Relaxed surfaces of Ge (P63/mmc)

Miller indices refer to the conventional cell with roughly a = 4.0 Å, c = 6.6 Å. A slab's termination, or an adsorbate's site, needn't be the most stable one. Unless it was free, the lattice is the bulk crystal's, which may come from another functional.

A (10-10) slab (Ge20), relaxed in r2SCAN:
20
Lattice="3.9958 0 0 0 6.6029 0 0 0 28.8953" pbc="T T F"
Ge 1.993 2.977 6.718
Ge 1.993 0.722 7.468
Ge 3.991 3.615 8.047
Ge 3.991 6.09 8.079
Ge 3.991 0.405 10.425
Ge 3.991 2.873 10.393
Ge 1.993 3.683 11.56
Ge 1.993 6.154 11.577
Ge 1.993 0.406 13.88
Ge 1.993 2.872 13.876
Ge 3.991 3.697 15.035
Ge 3.991 6.164 15.032
Ge 3.991 0.416 17.334
Ge 3.991 2.886 17.351
Ge 1.993 3.697 18.519
Ge 1.993 6.165 18.486
Ge 1.993 0.48 20.832
Ge 1.993 2.955 20.864
Ge 3.991 5.847 21.443
Ge 3.991 3.593 22.194

A (20-21) slab (Ge56), relaxed in r2SCAN:
56
Lattice="7.9916 0 0 1.9979 13.6516 0 0 0 24.8473" pbc="T T F"
Ge 6.595 10.12 7.039
Ge 5.942 2.789 7.303
Ge 5.928 0.422 7.503
Ge 1.971 2.473 7.48
Ge 2.045 0.113 7.619
Ge 8.943 10.385 7.826
Ge 6.107 12.477 7.802
Ge 1.875 12.65 7.778
Ge 1.974 6.441 8.137
Ge 3.993 2.998 8.834
Ge 7.922 2.988 8.809
Ge 5.998 6.462 9.051
Ge 1.983 8.701 9.229
Ge 6.047 8.893 9.211
Ge 3.839 5.392 9.445
Ge 8.13 5.367 9.442
Ge 1.952 12.924 10.299
Ge 6.02 12.894 10.286
Ge 3.984 9.431 10.457
Ge 8.002 9.359 10.638
Ge 4.005 1.635 10.885
Ge 7.926 1.666 10.872
Ge 3.982 11.797 11.113
Ge 7.991 11.765 11.238
Ge 4.019 5.64 11.919
Ge 7.985 5.622 11.934
Ge 1.965 2.164 12.138
Ge 5.968 2.106 12.291
Ge 4.031 8.036 12.501
Ge 8.034 7.977 12.654
Ge 2.014 4.52 12.858
Ge 5.979 4.501 12.874
Ge 4.006 12.028 13.554
Ge 8.015 11.996 13.679
Ge 2.073 8.475 13.92
Ge 5.994 8.506 13.907
Ge 1.996 0.782 14.154
Ge 6.015 0.71 14.336
Ge 2.053 10.869 14.493
Ge 5.977 10.899 14.506
Ge 6.159 4.749 15.347
Ge 1.868 4.775 15.35
Ge 3.952 1.248 15.581
Ge 8.016 1.44 15.563
Ge 4.001 3.679 15.741
Ge 6.005 7.143 15.958
Ge 2.077 7.154 15.984
Ge 8.025 3.7 16.655
Ge 2.13 11.143 17.015
Ge 5.889 11.316 16.99
Ge 3.054 13.408 16.967
Ge 7.954 10.028 17.173
Ge 8.028 7.668 17.312
Ge 4.071 9.72 17.289
Ge 4.057 7.352 17.489
Ge 3.404 0.021 17.753

A (0001) slab (Ge8), relaxed in r2SCAN:
8
Lattice="3.9958 0 0 -1.9979 3.4605 0 0 0 24.6358" pbc="T T F"
Ge 0 2.307 6.951
Ge 1.998 1.153 7.73
Ge 1.998 1.153 10.248
Ge 0 2.307 11.086
Ge 0 2.307 13.55
Ge 1.998 1.153 14.388
Ge 1.998 1.153 16.905
Ge 0 2.307 17.685

A (11-20) slab (Ge28), relaxed in r2SCAN:
28
Lattice="6.6029 0 0 0 6.9209 0 0 0 25.8874" pbc="T T F"
Ge 3.728 2.173 6.703
Ge 0.427 4.729 6.703
Ge 5.989 2.649 7.4
Ge 2.687 4.253 7.4
Ge 0.464 1.103 8.923
Ge 2.921 1.197 8.872
Ge 6.222 5.704 8.872
Ge 3.766 5.799 8.923
Ge 3.738 2.295 10.917
Ge 6.208 2.293 10.93
Ge 0.437 4.607 10.917
Ge 2.907 4.609 10.93
Ge 0.442 1.131 12.931
Ge 2.91 1.158 12.931
Ge 6.212 5.744 12.931
Ge 3.744 5.77 12.931
Ge 3.738 2.295 14.944
Ge 6.208 2.293 14.931
Ge 0.437 4.607 14.944
Ge 2.907 4.609 14.931
Ge 0.464 1.103 16.938
Ge 3.766 5.799 16.938
Ge 2.921 1.197 16.99
Ge 6.222 5.704 16.99
Ge 5.989 2.649 18.462
Ge 2.687 4.253 18.462
Ge 3.728 2.173 19.158
Ge 0.427 4.729 19.158

A (21-30) slab (Ge64), relaxed in r2SCAN:
64
Lattice="6.6029 0 0 0 21.1437 0 0 0 23.4915" pbc="T T F"
Ge 0.431 8.393 6.646
Ge 0.416 18.957 6.672
Ge 3.743 5.877 7.138
Ge 3.738 16.446 7.154
Ge 2.672 8.029 7.462
Ge 2.657 18.593 7.483
Ge 5.994 6.507 7.752
Ge 5.995 17.06 7.774
Ge 0.343 12.143 7.949
Ge 0.334 1.545 7.973
Ge 3.817 9.81 8.643
Ge 6.281 9.809 8.594
Ge 6.266 20.361 8.628
Ge 2.598 1.341 8.705
Ge 2.611 11.914 8.678
Ge 3.801 20.379 8.658
Ge 0.461 5.252 9.534
Ge 2.92 5.344 9.462
Ge 2.913 15.892 9.464
Ge 0.456 15.814 9.563
Ge 6.225 2.966 9.885
Ge 6.248 13.516 9.909
Ge 3.784 13.627 9.935
Ge 3.763 3.072 9.95
Ge 0.454 9.06 10.811
Ge 2.929 9.051 10.869
Ge 0.421 19.62 10.853
Ge 2.895 19.61 10.867
Ge 3.754 6.766 11.294
Ge 6.226 6.795 11.295
Ge 3.746 17.333 11.293
Ge 6.218 17.342 11.329
Ge 0.415 2.278 12.117
Ge 2.923 12.843 12.139
Ge 0.45 12.875 12.147
Ge 2.887 2.323 12.151
Ge 3.734 0.039 12.576
Ge 6.208 0.006 12.593
Ge 3.759 10.577 12.612
Ge 6.235 10.587 12.558
Ge 0.505 6.026 13.501
Ge 2.971 6.114 13.535
Ge 2.851 16.586 13.491
Ge 0.384 16.647 13.566
Ge 6.165 3.795 13.889
Ge 3.793 14.359 13.91
Ge 3.704 3.785 13.973
Ge 6.255 14.316 13.981
Ge 4.039 18.303 14.737
Ge 5.916 7.73 14.755
Ge 0.521 9.833 14.784
Ge 2.986 9.828 14.831
Ge 0.363 20.403 14.815
Ge 2.828 20.405 14.783
Ge 3.652 7.499 15.492
Ge 6.297 18.077 15.48
Ge 0.652 2.568 15.675
Ge 2.69 13.132 15.694
Ge 3.972 1.058 15.944
Ge 5.988 11.62 15.964
Ge 2.902 3.209 16.288
Ge 0.444 13.774 16.317
Ge 6.211 0.674 16.76
Ge 3.745 11.243 16.776

A (10-12) slab (Ge28), relaxed in r2SCAN:
28
Lattice="3.9958 0 0 0 9.5654 0 0 0 29.6301" pbc="T T F"
Ge 1.998 1.936 6.715
Ge 1.998 4.526 7.62
Ge 0 5.928 8.037
Ge 0 1.128 8.119
Ge 0 8.265 9.134
Ge 1.998 3.961 10.082
Ge 0 2.511 10.184
Ge 1.998 7.986 10.606
Ge 1.998 5.779 11.726
Ge 0 1.471 12.368
Ge 1.998 0.055 12.486
Ge 0 5.483 13.138
Ge 0 3.212 14.112
Ge 1.998 8.559 14.691
Ge 0 7.169 14.939
Ge 1.998 2.951 15.518
Ge 1.998 0.68 16.492
Ge 0 6.107 17.144
Ge 1.998 4.691 17.262
Ge 0 0.383 17.904
Ge 0 7.741 19.024
Ge 1.998 3.652 19.446
Ge 0 2.202 19.548
Ge 1.998 7.463 20.496
Ge 1.998 5.035 21.511
Ge 1.998 0.235 21.594
Ge 0 1.637 22.01
Ge 0 4.227 22.916

A (10-13) slab (Ge56), relaxed in r2SCAN:
56
Lattice="3.9958 0 0 0 24.6065 0 0 0 26.9825" pbc="T T F"
Ge 1.998 2.726 6.891
Ge 1.998 20.438 7.119
Ge 0 1.499 7.63
Ge 0 8.243 8.118
Ge 0 19.404 8.208
Ge 1.998 12.164 8.402
Ge 1.998 6.827 8.602
Ge 1.998 22.474 8.678
Ge 0 23.933 8.67
Ge 1.998 4.266 8.891
Ge 0 10.692 8.851
Ge 0 17.358 9.513
Ge 0 3.666 10.245
Ge 1.998 16.162 10.447
Ge 0 1.098 10.642
Ge 1.998 13.519 10.689
Ge 0 19.896 10.813
Ge 1.998 21.336 10.845
Ge 1.998 7.877 10.876
Ge 0 9.298 10.884
Ge 1.998 0.589 12.029
Ge 0 13.132 12.148
Ge 0 4.902 12.399
Ge 1.998 6.271 12.683
Ge 1.998 17.243 12.712
Ge 1.998 22.822 12.8
Ge 0 10.717 12.874
Ge 0 18.633 12.911
Ge 1.998 2.005 14.072
Ge 1.998 9.921 14.109
Ge 0 22.422 14.182
Ge 0 3.394 14.27
Ge 0 14.367 14.3
Ge 1.998 15.736 14.584
Ge 1.998 7.505 14.835
Ge 0 20.048 14.954
Ge 1.998 11.339 16.099
Ge 0 12.76 16.107
Ge 0 23.909 16.138
Ge 1.998 0.742 16.17
Ge 0 7.119 16.293
Ge 1.998 19.54 16.341
Ge 0 4.476 16.535
Ge 1.998 16.972 16.738
Ge 1.998 3.28 17.469
Ge 1.998 9.946 18.131
Ge 0 16.371 18.091
Ge 1.998 21.312 18.313
Ge 0 22.77 18.305
Ge 0 13.811 18.381
Ge 0 8.474 18.581
Ge 1.998 1.234 18.775
Ge 1.998 12.395 18.865
Ge 1.998 19.139 19.353
Ge 0 0.2 19.864
Ge 0 17.912 20.092

A (10-11) slab (Ge40), relaxed in r2SCAN:
40
Lattice="3.9958 0 0 0 14.9094 0 0 0 29.8608" pbc="T T F"
Ge 0 10.041 7.8
Ge 0 12.669 7.775
Ge 1.998 1.663 7.88
Ge 1.998 14.111 7.885
Ge 0 2.037 9.338
Ge 1.998 9.828 9.365
Ge 1.998 5.663 10.093
Ge 0 13.085 10.271
Ge 0 4.305 10.424
Ge 1.998 11.772 10.87
Ge 1.998 7.948 11.039
Ge 0 0.435 11.193
Ge 0 8.092 12.509
Ge 1.998 0.63 12.583
Ge 0 4.134 12.957
Ge 1.998 11.481 13.257
Ge 1.998 2.86 13.616
Ge 0 10.185 13.817
Ge 0 6.285 14.192
Ge 1.998 13.723 14.24
Ge 0 13.913 15.621
Ge 1.998 6.441 15.668
Ge 1.998 2.541 16.044
Ge 0 9.867 16.245
Ge 0 1.245 16.604
Ge 1.998 8.592 16.904
Ge 0 12.096 17.278
Ge 1.998 4.634 17.351
Ge 1.998 12.291 18.668
Ge 0 4.778 18.821
Ge 0 0.954 18.99
Ge 1.998 8.421 19.437
Ge 1.998 14.55 19.59
Ge 0 7.063 19.768
Ge 0 2.898 20.496
Ge 1.998 10.689 20.523
Ge 0 11.063 21.98
Ge 0 13.524 21.975
Ge 1.998 0.057 22.086
Ge 1.998 2.685 22.061
